Relaxed structures from a DFT study of these cases:
- cleavage on the (0001) plane of Al2O3 (R-3c); corundum-type structure
- the (0001) surface of Al2O3 (R-3c); corundum-type structure, cut between atomic planes 0.48 Å apart, with Al outermost on both sides

They can include metastable forms, forms that only their symmetry keeps from distorting, and reference structures, such as a clean host or a free molecule. Many lattices were held, and may come from another functional. Learned potentials proposed many of the starting structures, and made any amorphous part.

A slab (16 Al and 24 O atoms), relaxed in r2SCAN with the first 10 atoms held:
40
Lattice="4.7554 0 0 2.3777 4.1183 0 0 0 29.3" pbc="T T F"
Al 0 0 12.743
O 4.027 1.484 13.585
O 6.212 2.745 13.585
O 4.027 4.007 13.585
Al 2.378 1.373 14.427
Al 4.755 2.745 14.907
O 3.106 0.111 15.749
O 0.921 1.373 15.749
O 3.106 2.634 15.749
Al 0 0 16.591
Al 0 0 6.951
O 5.562 1.476 7.091
O 3.253 2.682 7.091
O 5.452 4.079 7.091
Al 2.378 1.373 7.966
Al 4.755 2.745 8.229
O 1.636 0.093 9.237
O 3.857 1.37 9.237
O 1.641 2.655 9.237
Al 0 0 10.12
Al 2.378 1.373 10.565
O 3.298 0.005 11.419
O 0.733 1.26 11.419
O 3.102 2.853 11.419
Al 4.755 2.745 12.257
Al 2.378 1.373 17.077
O 4.031 1.265 17.915
O 6.4 2.858 17.915
O 3.836 4.113 17.915
Al 4.755 2.745 18.77
Al 0 0 19.214
O 5.492 1.463 20.097
O 3.276 2.749 20.097
O 5.498 4.025 20.097
Al 2.378 1.373 21.105
Al 4.755 2.745 21.368
O 1.682 0.039 22.243
O 3.88 1.436 22.243
O 1.571 2.642 22.243
Al 0 0 22.383
